Relaxed crystal structures

VMoC2 (R-3m), relaxed in r2SCAN:
{"group": "R-3m", "cell": {"a": 2.934, "c": 31.294}, "sites": [["V", "3a", 0, 0, 0], ["V", "3b", 0, 0, 0.5], ["Mo", "6c", 0, 0, 0.4139], ["C", "6c", 0, 0, 0.2946], ["C", "6c", 0, 0, 0.2079]]}

WMoCr2C4 (R-3m), relaxed in r2SCAN:
{"group": "R-3m", "cell": {"a": 2.898, "c": 31.146}, "sites": [["Mo", "3a", 0, 0, 0], ["W", "3b", 0, 0, 0.5], ["Cr", "6c", 0, 0, 0.413], ["C", "6c", 0, 0, 0.2899], ["C", "6c", 0, 0, 0.2122]]}

WMoCr2C4 (R-3m), no spin, relaxed in r2SCAN:
{"group": "R-3m", "cell": {"a": 2.895, "c": 31.049}, "sites": [["Mo", "3a", 0, 0, 0], ["W", "3b", 0, 0, 0.5], ["Cr", "6c", 0, 0, 0.4128], ["C", "6c", 0, 0, 0.2897], ["C", "6c", 0, 0, 0.2125]]}

MoTcC2 (R-3m), relaxed in r2SCAN:
{"group": "R-3m", "cell": {"a": 2.919, "c": 32.797}, "sites": [["Tc", "3a", 0, 0, 0], ["Tc", "3b", 0, 0, 0.5], ["Mo", "6c", 0, 0, 0.4158], ["C", "6c", 0, 0, 0.2923], ["C", "6c", 0, 0, 0.209]]}

NbMoC2 (R-3m), relaxed in r2SCAN:
{"group": "R-3m", "cell": {"a": 3.062, "c": 31.665}, "sites": [["C", "3a", 0, 0, 0], ["C", "3b", 0, 0, 0.5], ["Nb", "6c", 0, 0, 0.2923], ["C", "6c", 0, 0, 0.418], ["Mo", "6c", 0, 0, 0.1242]]}

Nb4C3N (R-3m), relaxed in r2SCAN:
{"group": "R-3m", "cell": {"a": 3.103, "c": 31.92}, "sites": [["C", "3a", 0, 0, 0], ["N", "3b", 0, 0, 0.5], ["Nb", "6c", 0, 0, 0.2919], ["C", "6c", 0, 0, 0.4158], ["Nb", "6c", 0, 0, 0.1227]]}

TaNb3C4 (R-3m), relaxed in r2SCAN:
{"group": "R-3m", "cell": {"a": 3.166, "c": 31.031}, "sites": [["Ta", "3a", 0, 0, 0], ["Nb", "3b", 0, 0, 0.5], ["Nb", "6c", 0, 0, 0.2499], ["C", "6c", 0, 0, 0.1251], ["C", "6c", 0, 0, 0.3742]]}

Nb3WC4 (R-3m), relaxed in r2SCAN:
{"group": "R-3m", "cell": {"a": 3.117, "c": 32.081}, "sites": [["Nb", "3a", 0, 0, 0], ["W", "3b", 0, 0, 0.5], ["Nb", "6c", 0, 0, 0.4129], ["C", "6c", 0, 0, 0.2922], ["C", "6c", 0, 0, 0.126]]}
